Relaxed structures: Pna21 ZnCl2(010) on F-43m SiC(110)

2 cells of ZnCl2(010) on 6 of SiC(110), with [001] along [1-10]; the film is strained by +2.5% and +1.6% in the plane and −1.9% along its normal. The learned potential PET-MAD placed the film on the substrate, for up to three pairs of terminations. DFT then relaxed up to 6 Å on each side of the interface, with the rest of the substrate held and the rest of the film rigid, and the same atoms of each slab alone.

The interface (72 C, 40 Cl, 72 Si and 20 Zn atoms), relaxed in r2SCAN+rVV10:
204
Lattice="6.1523 0 0 0 13.051 0 0 0 50.4" pbc="T T F"
C 3.074 1.129 7.266
C 6.15 1.129 7.266
C 3.074 5.479 7.266
C 6.15 5.479 7.266
C 3.074 9.83 7.266
C 6.15 9.83 7.266
Si 1.534 1.952 7.504
Si 4.611 1.952 7.504
Si 1.534 6.303 7.504
Si 4.611 6.303 7.504
Si 1.534 10.653 7.504
Si 4.611 10.653 7.504
Si 3.075 0.003 8.735
Si 6.151 0.003 8.735
Si 3.075 4.353 8.735
Si 6.151 4.353 8.735
Si 3.075 8.703 8.735
Si 6.151 8.703 8.735
C 1.536 3.291 8.773
C 4.612 3.291 8.773
C 1.536 7.641 8.773
C 4.612 7.641 8.773
C 1.536 11.992 8.773
C 4.612 11.992 8.773
C 3.075 1.084 10.317
C 6.151 1.084 10.317
Si 1.537 2.173 10.344
Si 4.613 2.173 10.344
C 3.075 5.435 10.317
C 6.151 5.435 10.317
Si 1.537 6.523 10.344
Si 4.613 6.523 10.344
C 3.075 9.785 10.317
C 6.151 9.785 10.317
Si 1.537 10.873 10.344
Si 4.613 10.873 10.344
Si 3.075 0.003 11.858
Si 6.151 0.003 11.858
C 1.536 3.267 11.862
C 4.613 3.267 11.862
Si 3.075 4.353 11.858
Si 6.151 4.353 11.858
C 1.536 7.617 11.862
C 4.613 7.617 11.862
Si 3.075 8.703 11.858
Si 6.151 8.703 11.858
C 1.536 11.967 11.862
C 4.613 11.967 11.862
C 0 1.088 13.397
C 3.076 1.088 13.397
Si 1.538 2.175 13.397
Si 4.614 2.175 13.397
C 0 5.438 13.397
C 3.076 5.438 13.397
Si 1.538 6.526 13.397
Si 4.614 6.526 13.397
C 0 9.788 13.397
C 3.076 9.788 13.397
Si 1.538 10.876 13.397
Si 4.614 10.876 13.397
Si 0 0 14.935
Si 3.076 0 14.935
C 1.538 3.263 14.935
C 4.614 3.263 14.935
Si 0 4.35 14.935
Si 3.076 4.35 14.935
C 1.538 7.613 14.935
C 4.614 7.613 14.935
Si 0 8.701 14.935
Si 3.076 8.701 14.935
C 1.538 11.963 14.935
C 4.614 11.963 14.935
C 0 1.088 16.473
C 3.076 1.088 16.473
Si 1.538 2.175 16.473
Si 4.614 2.175 16.473
C 0 5.438 16.473
C 3.076 5.438 16.473
Si 1.538 6.526 16.473
Si 4.614 6.526 16.473
C 0 9.788 16.473
C 3.076 9.788 16.473
Si 1.538 10.876 16.473
Si 4.614 10.876 16.473
Si 0 0 18.011
Si 3.076 0 18.011
C 1.538 3.263 18.011
C 4.614 3.263 18.011
Si 0 4.35 18.011
Si 3.076 4.35 18.011
C 1.538 7.613 18.011
C 4.614 7.613 18.011
Si 0 8.701 18.011
Si 3.076 8.701 18.011
C 1.538 11.963 18.011
C 4.614 11.963 18.011
C 3.071 1.101 19.546
C 6.148 5.441 19.543
C 3.073 9.789 19.548
Si 1.532 10.871 19.543
Si 4.611 10.872 19.542
C 6.149 1.096 19.555
Si 1.532 2.19 19.558
Si 4.612 2.188 19.559
C 3.073 5.432 19.57
Si 1.537 6.524 19.551
Si 4.608 6.524 19.556
C 6.146 9.78 19.561
Si 3.062 0 21.058
C 1.526 3.269 21.101
C 4.613 3.267 21.101
Si 3.07 4.349 21.131
Si 6.144 4.367 21.081
C 1.541 7.594 21.082
C 4.596 7.6 21.102
Si 3.064 8.689 21.079
Si 6.15 8.676 21.102
C 1.527 11.954 21.068
C 4.606 11.97 21.068
Si 6.15 13.048 21.08
C 3.073 1.147 22.625
C 6.145 1.096 22.648
C 6.137 5.496 22.603
C 3.072 9.803 22.617
Si 1.536 10.86 22.631
Si 4.603 10.853 22.584
Si 1.507 2.197 22.664
Si 4.635 2.199 22.67
C 3.062 5.395 22.738
Si 1.544 6.539 22.682
Si 4.574 6.525 22.672
C 6.135 9.795 22.662
Si 3.033 12.865 23.862
Si 0.001 4.355 24.021
Si 0.046 12.904 24.029
C 1.527 7.643 24.116
Si 0.014 8.561 24.096
Si 3.002 8.613 24.056
C 1.555 11.968 24.08
C 4.607 12.02 24.061
C 1.452 3.241 24.197
C 4.68 3.26 24.199
Si 3.057 4.141 24.222
C 4.563 7.671 24.164
Zn 6.096 2.562 25.66
Zn 4.65 10.982 25.673
Cl 0.102 5.449 25.901
Zn 4.324 6.805 25.931
Cl 2.9 9.668 26.047
Cl 0.031 0.326 26.218
Cl 0.004 9.45 26.221
Cl 3.049 4.891 26.264
Cl 0.193 3.026 27.95
Cl 3.134 0.786 27.969
Cl 4.149 7.457 28.142
Zn 4.832 1.869 29.082
Cl 0.638 6.028 29.464
Zn 2.709 6.474 29.505
Cl 2.939 10.72 29.701
Cl 3.483 3.829 29.767
Zn 2.126 12.849 29.787
Cl 6.034 13.003 29.823
Cl 3.197 0.848 31.564
Zn 2.416 2.98 31.583
Cl 0.139 3.058 31.566
Cl 3.197 7.374 31.564
Zn 2.416 9.505 31.583
Cl 0.139 9.584 31.566
Zn 5.493 4.088 33.435
Zn 5.493 10.614 33.435
Cl 3.216 4.008 33.451
Cl 0.12 6.22 33.453
Cl 3.216 10.534 33.451
Cl 0.12 12.745 33.453
Cl 3.213 0.747 35.264
Zn 5.49 0.824 35.276
Cl 0.117 2.956 35.26
Cl 3.213 7.272 35.264
Zn 5.49 7.349 35.276
Cl 0.117 9.482 35.26
Zn 2.416 6.242 37.133
Cl 0.14 6.324 37.145
Cl 0.14 12.849 37.145
Zn 2.416 12.767 37.133
Cl 3.196 4.111 37.151
Cl 3.196 10.636 37.151
Cl 3.182 0.845 38.969
Zn 2.421 2.99 38.978
Cl 0.146 3.077 38.954
Cl 3.182 7.37 38.969
Zn 2.421 9.515 38.978
Cl 0.146 9.603 38.954
Zn 5.501 4.089 40.845
Zn 5.501 10.614 40.845
Cl 3.219 3.967 40.865
Cl 3.219 10.493 40.865
Cl 0.164 6.186 40.954
Cl 0.164 12.711 40.954
Zn 5.023 0.95 42.287
Zn 5.023 7.476 42.287
Cl 0.048 2.833 42.618
Cl 0.048 9.358 42.618
Cl 3.155 0.405 43.081
Cl 3.155 6.93 43.081

The strained slab of Pna21 ZnCl2(010) alone (40 Cl and 20 Zn atoms), relaxed in r2SCAN+rVV10:
60
Lattice="6.1523 0 0 0 13.051 0 0 0 30.72" pbc="T T F"
Cl 3.078 3.685 6.638
Cl 3.082 10.201 6.634
Cl 6.115 6.128 7.09
Cl 6.116 12.654 7.088
Zn 4.947 4.245 7.423
Zn 4.948 10.769 7.42
Cl 0.085 2.951 8.76
Cl 0.084 9.478 8.763
Cl 3.14 0.724 8.851
Zn 5.42 0.856 8.866
Cl 3.139 7.25 8.851
Zn 5.42 7.382 8.867
Zn 2.335 6.276 10.739
Zn 2.336 12.802 10.739
Cl 3.098 4.132 10.755
Cl 0.061 6.362 10.756
Cl 3.099 10.658 10.756
Cl 0.061 12.888 10.757
Cl 3.112 0.873 12.568
Zn 2.331 3.004 12.588
Cl 0.054 3.083 12.57
Cl 3.112 7.398 12.568
Zn 2.331 9.53 12.588
Cl 0.054 9.608 12.57
Zn 5.408 4.112 14.44
Zn 5.408 10.638 14.44
Cl 3.131 4.032 14.455
Cl 0.035 6.244 14.457
Cl 3.131 10.558 14.455
Cl 0.035 12.769 14.457
Cl 3.128 0.771 16.268
Zn 5.405 0.848 16.28
Cl 0.032 2.981 16.264
Cl 3.128 7.296 16.268
Zn 5.405 7.374 16.28
Cl 0.032 9.506 16.264
Zn 2.331 6.266 18.137
Zn 2.331 12.791 18.137
Cl 3.111 4.135 18.156
Cl 0.055 6.348 18.15
Cl 3.111 10.66 18.156
Cl 0.055 12.874 18.15
Cl 3.097 0.869 19.974
Zn 2.336 3.014 19.983
Cl 0.061 3.102 19.959
Cl 3.097 7.395 19.974
Zn 2.336 9.54 19.983
Cl 0.061 9.627 19.959
Zn 5.416 4.113 21.849
Zn 5.416 10.639 21.849
Cl 3.134 3.992 21.87
Cl 3.134 10.517 21.87
Cl 0.079 6.21 21.958
Cl 0.079 12.736 21.958
Zn 4.938 0.975 23.291
Zn 4.938 7.5 23.291
Cl 6.115 2.857 23.623
Cl 6.115 9.382 23.623
Cl 3.07 0.429 24.086
Cl 3.07 6.955 24.086

The interface (72 C, 40 Cl, 72 Si and 20 Zn atoms), relaxed in r2SCAN+rVV10:
204
Lattice="6.1523 0 0 0 13.051 0 0 0 50.4" pbc="T T F"
C 3.074 1.129 7.521
C 6.15 1.129 7.521
C 3.074 5.479 7.521
C 6.15 5.479 7.521
C 3.074 9.83 7.521
C 6.15 9.83 7.521
Si 1.534 1.952 7.758
Si 4.611 1.952 7.758
Si 1.534 6.303 7.758
Si 4.611 6.303 7.758
Si 1.534 10.653 7.758
Si 4.611 10.653 7.758
Si 3.075 0.003 8.99
Si 6.151 0.003 8.99
C 1.536 3.291 9.028
C 4.612 3.291 9.028
Si 3.075 4.353 8.99
Si 6.151 4.353 8.99
C 1.536 7.641 9.028
C 4.612 7.641 9.028
Si 3.075 8.703 8.99
Si 6.151 8.703 8.99
C 1.536 11.992 9.028
C 4.612 11.992 9.028
C 3.075 1.084 10.572
C 6.151 1.084 10.572
Si 1.537 2.173 10.598
Si 4.613 2.173 10.598
C 3.075 5.435 10.572
C 6.151 5.435 10.572
Si 1.537 6.523 10.598
Si 4.613 6.523 10.598
C 3.075 9.785 10.572
C 6.151 9.785 10.572
Si 1.537 10.873 10.598
Si 4.613 10.873 10.598
Si 3.075 0.003 12.113
Si 6.151 0.003 12.113
C 1.536 3.267 12.117
C 4.613 3.267 12.117
Si 3.075 4.353 12.113
Si 6.151 4.353 12.113
C 1.536 7.617 12.117
C 4.613 7.617 12.117
Si 3.075 8.703 12.113
Si 6.151 8.703 12.113
C 1.536 11.967 12.117
C 4.613 11.967 12.117
C 0 1.088 13.651
C 3.076 1.088 13.651
Si 1.538 2.175 13.651
Si 4.614 2.175 13.651
C 0 5.438 13.651
C 3.076 5.438 13.651
Si 1.538 6.526 13.651
Si 4.614 6.526 13.651
C 0 9.788 13.651
C 3.076 9.788 13.651
Si 1.538 10.876 13.651
Si 4.614 10.876 13.651
Si 0 0 15.19
Si 3.076 0 15.19
C 1.538 3.263 15.19
C 4.614 3.263 15.19
Si 0 4.35 15.19
Si 3.076 4.35 15.19
C 1.538 7.613 15.19
C 4.614 7.613 15.19
Si 0 8.701 15.19
Si 3.076 8.701 15.19
C 1.538 11.963 15.19
C 4.614 11.963 15.19
C 0 1.088 16.728
C 3.076 1.088 16.728
Si 1.538 2.175 16.728
Si 4.614 2.175 16.728
C 0 5.438 16.728
C 3.076 5.438 16.728
Si 1.538 6.526 16.728
Si 4.614 6.526 16.728
C 0 9.788 16.728
C 3.076 9.788 16.728
Si 1.538 10.876 16.728
Si 4.614 10.876 16.728
Si 0 0 18.266
Si 3.076 0 18.266
C 1.538 3.263 18.266
C 4.614 3.263 18.266
Si 0 4.35 18.266
Si 3.076 4.35 18.266
C 1.538 7.613 18.266
C 4.614 7.613 18.266
Si 0 8.701 18.266
Si 3.076 8.701 18.266
C 1.538 11.963 18.266
C 4.614 11.963 18.266
C 0 1.098 19.814
C 3.076 1.102 19.801
Si 1.537 2.188 19.817
Si 4.616 2.188 19.816
C 0 5.428 19.812
C 3.076 5.426 19.806
Si 1.537 6.517 19.803
Si 4.615 6.518 19.805
C 0 9.793 19.802
C 3.076 9.792 19.805
Si 1.537 10.877 19.798
Si 4.615 10.877 19.799
Si 3.076 0.015 21.322
C 1.532 7.594 21.329
C 4.62 7.594 21.332
Si 0 8.689 21.333
Si 3.076 8.665 21.32
C 1.542 11.978 21.326
C 4.61 11.978 21.328
Si 0 13.049 21.335
C 1.529 3.256 21.373
C 4.622 3.255 21.372
Si 3.076 4.35 21.358
Si 6.151 4.353 21.367
Si 1.537 10.863 22.848
C 3.076 1.143 22.87
Si 1.533 2.192 22.949
Si 4.617 2.193 22.948
C 3.077 5.449 22.876
C 6.15 5.436 22.924
Si 1.533 6.523 22.921
Si 4.62 6.528 22.928
C 0 9.825 22.858
C 3.078 9.816 22.869
Si 4.618 10.864 22.852
C 6.151 1.065 22.963
Si 3.077 8.468 24.183
Si 0.005 12.759 24.248
Si 3.076 13.015 24.245
C 1.52 7.675 24.318
C 4.637 7.682 24.333
Si 0.005 8.609 24.302
Si 6.147 4.289 24.4
Si 3.073 4.357 24.379
C 1.612 11.944 24.385
C 4.548 11.947 24.397
C 1.545 3.294 24.455
C 4.597 3.292 24.456
Zn 3.096 10.935 25.635
Cl 3.068 5.564 26.063
Cl 0.113 9.901 26.08
Cl 3.04 0.646 26.29
Zn 4.556 2.815 26.427
Zn 1.57 2.869 26.438
Cl 6.145 4.958 26.459
Cl 6.097 1.296 27.513
Cl 3.102 9.926 27.649
Cl 3.058 3.162 28.125
Zn 5.257 9.476 28.166
Cl 0.124 7.534 28.282
Cl 0.116 11.132 29.379
Zn 5.441 0.201 29.629
Cl 3.186 0.016 29.698
Cl 6.147 4.09 29.741
Cl 3.188 6.549 29.735
Zn 5.44 6.118 29.939
Cl 0.084 0.949 31.606
Zn 2.36 1.031 31.594
Cl 3.14 3.162 31.612
Cl 0.084 7.474 31.606
Zn 2.36 7.557 31.594
Cl 3.14 9.688 31.612
Cl 0.083 4.214 33.417
Zn 2.36 4.293 33.435
Cl 3.142 6.424 33.415
Cl 0.083 10.74 33.417
Zn 2.36 10.818 33.435
Cl 3.142 12.95 33.415
Cl 0.064 1.053 35.304
Zn 5.437 3.184 35.287
Cl 3.16 3.264 35.302
Cl 0.064 7.579 35.304
Zn 5.437 9.71 35.287
Cl 3.16 9.79 35.302
Cl 3.157 0 37.115
Cl 0.061 4.316 37.111
Zn 5.434 6.449 37.127
Cl 3.157 6.526 37.115
Cl 0.061 10.842 37.111
Zn 5.434 12.974 37.127
Cl 0.088 0.937 39.01
Zn 2.366 0.959 39.023
Cl 0.088 7.463 39.01
Zn 2.366 7.484 39.023
Cl 3.148 3.093 39.066
Cl 3.148 9.619 39.066
Cl 3.185 6.361 40.816
Cl 3.185 12.887 40.816
Zn 2.39 4.229 40.904
Cl 0.119 4.251 40.922
Cl 0.119 10.776 40.922
Zn 2.39 10.755 40.904
Zn 5.377 2.607 42.188
Zn 5.377 9.133 42.188
Cl 3.286 3.219 42.736
Cl 3.286 9.744 42.736
Cl 0.255 0.908 42.878
Cl 0.255 7.433 42.878

The strained slab of Pna21 ZnCl2(010) alone (40 Cl and 20 Zn atoms), relaxed in r2SCAN+rVV10:
60
Lattice="6.1523 0 0 0 13.051 0 0 0 30.72" pbc="T T F"
Cl 4.797 3.383 6.509
Cl 2.898 0.261 6.785
Cl 6.057 10.968 7.234
Zn 3.075 2.371 7.576
Cl 1.597 4.057 7.553
Zn 1.689 12.02 8.206
Zn 5.795 3.586 8.638
Cl 5.835 7.769 9.005
Zn 5.13 9.928 9.037
Cl 2.868 10.191 8.958
Cl 0.554 0.7 9.309
Cl 3.97 2.59 9.672
Cl 0.241 4.616 10.661
Cl 3.179 6.563 11.036
Zn 5.459 6.645 10.963
Cl 6.093 10.699 10.977
Zn 5.52 12.898 11.104
Cl 3.246 12.808 11.218
Cl 0.116 0.934 12.939
Zn 2.392 1.016 12.927
Cl 3.172 3.147 12.945
Cl 0.116 7.459 12.939
Zn 2.392 7.541 12.927
Cl 3.172 9.672 12.945
Cl 3.173 6.409 14.748
Cl 3.173 12.934 14.748
Cl 0.115 4.199 14.75
Zn 2.392 4.277 14.768
Cl 0.115 10.724 14.75
Zn 2.392 10.803 14.768
Cl 0.096 1.038 16.637
Cl 3.192 3.249 16.635
Zn 5.468 3.169 16.62
Cl 0.096 7.563 16.637
Zn 5.468 9.695 16.62
Cl 3.192 9.775 16.635
Cl 0.093 4.301 18.444
Cl 3.189 6.511 18.448
Cl 0.093 10.826 18.444
Cl 3.189 13.036 18.448
Zn 5.466 6.434 18.46
Zn 5.466 12.959 18.46
Cl 0.12 0.922 20.343
Cl 0.12 7.447 20.343
Zn 2.398 0.943 20.356
Cl 3.18 3.078 20.399
Zn 2.398 7.469 20.356
Cl 3.18 9.604 20.399
Cl 3.217 6.346 22.148
Cl 3.217 12.871 22.148
Zn 2.422 4.214 22.236
Zn 2.422 10.739 22.236
Cl 0.151 4.235 22.255
Cl 0.151 10.761 22.255
Zn 5.408 2.592 23.52
Zn 5.408 9.117 23.52
Cl 3.318 3.203 24.069
Cl 3.318 9.729 24.069
Cl 0.286 0.892 24.211
Cl 0.286 7.418 24.211
